Relaxed structures from a DFT study of CH2CHCHC adsorbed on Mo/Si-terminated tetragonal MoSi2(110)

They can include metastable forms and reference structures, such as a clean host or a free molecule. Learned potentials proposed many of the starting structures, and made any amorphous part.

A slab (C4H4Mo28Si56), relaxed in rev-vdW-DF2 with the first 42 atoms held:
92
Lattice="12.0174 0 0 -6.0044 10.4182 0 0 0 25" pbc="T T F"
Si 10.746 0.245 6
Mo 8.155 0.744 6
Si 5.564 1.243 6
Si 3.021 1.733 6
Mo 0.43 2.232 6
Si 9.857 2.732 6
Si 7.314 3.222 6
Mo 4.723 3.721 6
Si 2.132 4.22 6
Si -0.411 4.71 6
Mo -3.002 5.209 6
Si 6.424 5.708 6
Si 3.881 6.198 6
Mo 1.29 6.697 6
Si -1.301 7.197 6
Si -3.844 7.686 6
Mo 5.583 8.186 6
Si 2.992 8.685 6
Si 0.449 9.175 6
Mo -2.142 9.674 6
Si -4.733 10.173 6
Mo 0 0 8.274
Si 9.426 0.499 8.274
Si 6.884 0.989 8.274
Mo 4.293 1.488 8.274
Si 1.702 1.988 8.274
Si -0.841 2.477 8.274
Mo 8.585 2.977 8.274
Si 5.994 3.476 8.274
Si 3.451 3.966 8.274
Mo 0.86 4.465 8.274
Si -1.731 4.964 8.274
Si 7.744 5.454 8.274
Mo 5.153 5.953 8.274
Si 2.562 6.452 8.274
Si 0.019 6.942 8.274
Mo -2.572 7.441 8.274
Si 6.854 7.941 8.274
Si 4.312 8.431 8.274
Mo 1.721 8.93 8.274
Si -0.871 9.429 8.274
Si -3.413 9.919 8.274
Mo 8.155 0.756 10.509
Si 3.015 1.707 10.547
Mo 0.434 2.239 10.518
Mo -2.999 5.21 10.516
Mo 1.293 6.695 10.534
Mo 5.578 8.187 10.528
Mo -2.149 9.655 10.498
Si 10.743 0.259 10.56
Si 5.568 1.237 10.558
Si 9.86 2.732 10.562
Si 7.311 3.231 10.582
Mo 4.724 3.729 10.551
Si 2.141 4.219 10.586
Si -0.403 4.71 10.579
Si 6.422 5.708 10.576
Si 3.88 6.205 10.565
Si -1.297 7.191 10.569
Si -3.85 7.682 10.56
Si 2.996 8.71 10.564
Si 0.441 9.184 10.551
Si -4.732 10.169 10.562
Mo -0.008 0.013 12.701
Mo 4.288 1.387 12.686
Mo 8.604 2.996 12.71
Mo -2.584 7.411 12.709
Mo 1.696 8.979 12.703
Si 9.408 0.511 12.82
Si 6.889 1.026 12.807
Si 1.668 1.938 12.845
Si -0.815 2.513 12.819
Si 3.437 3.679 12.776
Mo 0.909 4.457 12.762
Si -1.729 4.957 12.804
Si 7.713 5.459 12.792
Mo 5.13 6.029 12.793
Si 2.482 6.666 12.775
Si 6.839 7.946 12.828
Si 4.332 8.48 12.845
Si -0.894 9.368 12.799
Si -3.413 9.878 12.805
Si 0.005 6.964 12.873
Si 6.015 3.356 13.143
C 3.159 5.213 13.775
C 4.018 5.715 14.832
C 5.764 3.793 15.03
C 5.298 5.218 15.145
H 3.741 6.667 15.302
H 5.065 3.089 15.512
H 6.746 3.679 15.517
H 5.881 5.865 15.808

A slab (C4H4Mo28Si56), relaxed in rev-vdW-DF2 with the first 42 atoms held:
92
Lattice="12.0174 0 0 -6.0044 10.4182 0 0 0 25" pbc="T T F"
Si 10.746 0.245 6
Mo 8.155 0.744 6
Si 5.564 1.243 6
Si 3.021 1.733 6
Mo 0.43 2.232 6
Si 9.857 2.732 6
Si 7.314 3.222 6
Mo 4.723 3.721 6
Si 2.132 4.22 6
Si -0.411 4.71 6
Mo -3.002 5.209 6
Si 6.424 5.708 6
Si 3.881 6.198 6
Mo 1.29 6.697 6
Si -1.301 7.197 6
Si -3.844 7.686 6
Mo 5.583 8.186 6
Si 2.992 8.685 6
Si 0.449 9.175 6
Mo -2.142 9.674 6
Si -4.733 10.173 6
Mo 0 0 8.274
Si 9.426 0.499 8.274
Si 6.884 0.989 8.274
Mo 4.293 1.488 8.274
Si 1.702 1.988 8.274
Si -0.841 2.477 8.274
Mo 8.585 2.977 8.274
Si 5.994 3.476 8.274
Si 3.451 3.966 8.274
Mo 0.86 4.465 8.274
Si -1.731 4.964 8.274
Si 7.744 5.454 8.274
Mo 5.153 5.953 8.274
Si 2.562 6.452 8.274
Si 0.019 6.942 8.274
Mo -2.572 7.441 8.274
Si 6.854 7.941 8.274
Si 4.312 8.431 8.274
Mo 1.721 8.93 8.274
Si -0.871 9.429 8.274
Si -3.413 9.919 8.274
Si 10.74 0.218 10.547
Mo 8.159 0.75 10.518
Mo 4.726 3.722 10.516
Mo -2.999 5.207 10.534
Mo 1.286 6.699 10.528
Mo 5.576 8.167 10.498
Mo -2.142 9.686 10.509
Si 5.568 1.244 10.562
Si 3.019 1.743 10.581
Mo 0.433 2.241 10.552
Si 9.866 2.73 10.586
Si 7.322 3.221 10.58
Si 2.13 4.22 10.577
Si -0.412 4.717 10.565
Si 6.428 5.702 10.569
Si 3.875 6.193 10.56
Si -1.296 7.222 10.564
Si -3.851 7.695 10.551
Si 2.992 8.681 10.562
Si 0.446 9.188 10.56
Si -4.729 10.167 10.557
Mo 4.311 1.508 12.709
Mo 5.141 5.923 12.708
Mo -2.597 7.491 12.703
Mo 1.712 8.943 12.701
Mo 6.009 10.316 12.686
Si 9.392 0.449 12.845
Si 6.91 1.024 12.819
Si -0.858 2.19 12.775
Mo 8.634 2.969 12.761
Si 5.996 3.469 12.805
Si 3.421 3.971 12.792
Mo 0.837 4.541 12.794
Si -1.811 5.178 12.776
Si 2.547 6.457 12.827
Si 0.039 6.992 12.845
Si 6.83 7.88 12.799
Si 4.312 8.389 12.805
Si -0.889 9.441 12.82
Si -3.408 9.956 12.806
Si 7.73 5.476 12.874
Si 1.724 1.868 13.136
C -1.134 3.723 13.775
C -0.275 4.223 14.833
C 1.469 2.299 15.023
C 1.003 3.724 15.144
H -0.552 5.173 15.306
H 0.771 1.591 15.502
H 2.451 2.181 15.51
H 1.586 4.368 15.811

A slab (C4H4Mo28Si56), relaxed in rev-vdW-DF2 with the first 42 atoms held:
92
Lattice="12.0174 0 0 -6.0044 10.4182 0 0 0 25" pbc="T T F"
Si 10.746 0.245 6
Mo 8.155 0.744 6
Si 5.564 1.243 6
Si 3.021 1.733 6
Mo 0.43 2.232 6
Si 9.857 2.732 6
Si 7.314 3.222 6
Mo 4.723 3.721 6
Si 2.132 4.22 6
Si -0.411 4.71 6
Mo -3.002 5.209 6
Si 6.424 5.708 6
Si 3.881 6.198 6
Mo 1.29 6.697 6
Si -1.301 7.197 6
Si -3.844 7.686 6
Mo 5.583 8.186 6
Si 2.992 8.685 6
Si 0.449 9.175 6
Mo -2.142 9.674 6
Si -4.733 10.173 6
Mo 0 0 8.274
Si 9.426 0.499 8.274
Si 6.884 0.989 8.274
Mo 4.293 1.488 8.274
Si 1.702 1.988 8.274
Si -0.841 2.477 8.274
Mo 8.585 2.977 8.274
Si 5.994 3.476 8.274
Si 3.451 3.966 8.274
Mo 0.86 4.465 8.274
Si -1.731 4.964 8.274
Si 7.744 5.454 8.274
Mo 5.153 5.953 8.274
Si 2.562 6.452 8.274
Si 0.019 6.942 8.274
Mo -2.572 7.441 8.274
Si 6.854 7.941 8.274
Si 4.312 8.431 8.274
Mo 1.721 8.93 8.274
Si -0.871 9.429 8.274
Si -3.413 9.919 8.274
Mo 8.15 0.743 10.52
Mo 0.425 2.218 10.504
Mo 4.725 3.736 10.506
Mo -2.997 5.216 10.531
Mo 1.291 6.695 10.533
Mo 5.583 8.186 10.514
Mo -2.138 9.667 10.547
Si 10.74 0.242 10.562
Si 5.565 1.267 10.559
Si 3.013 1.746 10.553
Si 9.852 2.722 10.56
Si 7.314 3.23 10.56
Si 2.135 4.212 10.556
Si -0.417 4.688 10.563
Si 6.428 5.713 10.564
Si 3.876 6.205 10.578
Si -1.284 7.194 10.589
Si -3.834 7.687 10.591
Si 2.984 8.683 10.574
Si 0.442 9.181 10.58
Si -4.73 10.165 10.574
Mo 4.264 1.55 12.702
Mo 8.584 2.975 12.709
Mo 0.878 4.411 12.708
Mo 5.16 5.975 12.717
Mo 1.671 8.948 12.745
Mo 5.994 10.393 12.713
Si 9.39 0.467 12.816
Si 6.898 1.033 12.842
Si 1.668 1.943 12.811
Si -0.825 2.461 12.806
Si 5.973 3.495 12.806
Si 3.475 4.018 12.809
Si 7.772 5.47 12.824
Si 0.028 6.71 12.79
Mo -2.545 7.426 12.829
Si 6.854 7.916 12.811
Si 4.298 8.439 12.797
Si -0.91 9.669 12.817
Si -1.761 4.896 12.862
Si 2.546 6.435 12.885
Si -3.419 9.961 12.866
C -0.397 8.195 13.801
C -2.85 7.338 15.088
C -0.499 8.152 15.278
H -3.162 6.332 15.423
H -3.707 7.982 15.368
C -1.643 7.756 15.86
H 0.37 8.444 15.878
H -1.694 7.732 16.958

A slab (C4H4Mo28Si56), relaxed in rev-vdW-DF2 with the first 42 atoms held:
92
Lattice="12.0174 0 0 -6.0044 10.4182 0 0 0 25" pbc="T T F"
Si 10.746 0.245 6
Mo 8.155 0.744 6
Si 5.564 1.243 6
Si 3.021 1.733 6
Mo 0.43 2.232 6
Si 9.857 2.732 6
Si 7.314 3.222 6
Mo 4.723 3.721 6
Si 2.132 4.22 6
Si -0.411 4.71 6
Mo -3.002 5.209 6
Si 6.424 5.708 6
Si 3.881 6.198 6
Mo 1.29 6.697 6
Si -1.301 7.197 6
Si -3.844 7.686 6
Mo 5.583 8.186 6
Si 2.992 8.685 6
Si 0.449 9.175 6
Mo -2.142 9.674 6
Si -4.733 10.173 6
Mo 0 0 8.274
Si 9.426 0.499 8.274
Si 6.884 0.989 8.274
Mo 4.293 1.488 8.274
Si 1.702 1.988 8.274
Si -0.841 2.477 8.274
Mo 8.585 2.977 8.274
Si 5.994 3.476 8.274
Si 3.451 3.966 8.274
Mo 0.86 4.465 8.274
Si -1.731 4.964 8.274
Si 7.744 5.454 8.274
Mo 5.153 5.953 8.274
Si 2.562 6.452 8.274
Si 0.019 6.942 8.274
Mo -2.572 7.441 8.274
Si 6.854 7.941 8.274
Si 4.312 8.431 8.274
Mo 1.721 8.93 8.274
Si -0.871 9.429 8.274
Si -3.413 9.919 8.274
Mo 8.155 0.742 10.526
Mo 0.424 2.23 10.515
Mo 4.726 3.724 10.532
Mo 1.296 6.694 10.519
Si -3.842 7.712 10.547
Mo 5.582 8.181 10.516
Mo -2.145 9.681 10.495
Si 10.738 0.242 10.564
Si 5.565 1.225 10.56
Si 3.009 1.73 10.553
Si 9.855 2.733 10.573
Si 7.312 3.218 10.566
Si 2.136 4.215 10.575
Si -0.415 4.708 10.579
Mo -3.001 5.205 10.552
Si 6.433 5.708 10.588
Si 3.887 6.194 10.581
Si -1.291 7.198 10.56
Si 2.995 8.68 10.557
Si 0.447 9.166 10.557
Si -4.737 10.179 10.566
Mo 11.994 0.003 12.714
Mo 4.26 1.465 12.693
Mo 0.861 4.452 12.709
Mo -2.538 7.533 12.683
Mo 1.73 8.908 12.705
Si 9.415 0.503 12.83
Si 6.9 0.937 12.843
Si 1.668 1.982 12.817
Si -0.867 2.49 12.792
Mo 8.542 2.917 12.788
Si 5.842 3.315 12.778
Si 7.835 5.723 12.778
Mo 5.195 5.951 12.764
Si 2.56 6.442 12.811
Si 0.026 6.934 12.822
Si 6.835 8.001 12.835
Si 4.311 8.393 12.801
Si -0.858 9.474 12.796
Si -3.419 9.934 12.807
Si 3.422 3.936 12.881
Si -1.667 5.074 13.142
C 7.014 4.402 13.781
C 7.63 3.614 14.833
C -2.06 4.759 15.033
C 9.001 3.607 15.148
H 7.023 2.829 15.301
H -1.104 4.507 15.519
H -2.452 5.672 15.511
H 9.307 2.788 15.808

A slab (C4H4Mo28Si56), relaxed in rev-vdW-DF2 with the first 42 atoms held:
92
Lattice="12.0174 0 0 -6.0044 10.4182 0 0 0 25" pbc="T T F"
Si 10.746 0.245 6
Mo 8.155 0.744 6
Si 5.564 1.243 6
Si 3.021 1.733 6
Mo 0.43 2.232 6
Si 9.857 2.732 6
Si 7.314 3.222 6
Mo 4.723 3.721 6
Si 2.132 4.22 6
Si -0.411 4.71 6
Mo -3.002 5.209 6
Si 6.424 5.708 6
Si 3.881 6.198 6
Mo 1.29 6.697 6
Si -1.301 7.197 6
Si -3.844 7.686 6
Mo 5.583 8.186 6
Si 2.992 8.685 6
Si 0.449 9.175 6
Mo -2.142 9.674 6
Si -4.733 10.173 6
Mo 0 0 8.274
Si 9.426 0.499 8.274
Si 6.884 0.989 8.274
Mo 4.293 1.488 8.274
Si 1.702 1.988 8.274
Si -0.841 2.477 8.274
Mo 8.585 2.977 8.274
Si 5.994 3.476 8.274
Si 3.451 3.966 8.274
Mo 0.86 4.465 8.274
Si -1.731 4.964 8.274
Si 7.744 5.454 8.274
Mo 5.153 5.953 8.274
Si 2.562 6.452 8.274
Si 0.019 6.942 8.274
Mo -2.572 7.441 8.274
Si 6.854 7.941 8.274
Si 4.312 8.431 8.274
Mo 1.721 8.93 8.274
Si -0.871 9.429 8.274
Si -3.413 9.919 8.274
Mo 8.164 0.737 10.548
Mo 0.424 2.219 10.544
Si 9.853 2.75 10.544
Mo 4.728 3.707 10.498
Mo -2.998 5.224 10.502
Mo 1.292 6.699 10.519
Mo 5.585 8.205 10.542
Mo -2.146 9.674 10.523
Si 10.739 0.251 10.588
Si 5.576 1.237 10.569
Si 3.024 1.727 10.557
Si 7.309 3.233 10.555
Si 2.137 4.215 10.554
Si -0.414 4.719 10.558
Si 6.433 5.701 10.55
Si 3.876 6.17 10.551
Si -1.302 7.199 10.563
Si -3.849 7.694 10.571
Si 2.979 8.688 10.561
Si 0.444 9.17 10.585
Si -4.733 10.182 10.61
Mo 4.298 1.48 12.699
Mo 8.569 3.024 12.689
Mo 0.861 4.46 12.687
Mo 5.177 5.916 12.692
Mo -2.58 7.454 12.713
Si 4.194 8.13 12.689
Si 9.319 0.705 12.842
Si 1.763 2.025 12.795
Si -0.853 2.578 12.829
Si 5.973 3.441 12.822
Si 3.495 3.954 12.81
Si -1.754 4.989 12.831
Si 7.754 5.479 12.805
Si 0.029 6.954 12.812
Si 6.849 7.917 12.841
Mo 1.746 8.899 12.759
Si -0.898 9.432 12.828
Mo -0.033 0.066 12.879
Si 6.869 0.998 12.898
Si 2.497 6.393 12.88
Si -3.404 9.938 12.87
C 3.98 9.659 13.785
C -0.494 1.526 14.823
C 4.992 9.528 14.812
H 10.466 1.786 15.017
C 11.858 0.162 15.181
H 0.201 2.272 15.22
H 5.223 8.528 15.195
H -5.298 10.366 15.812
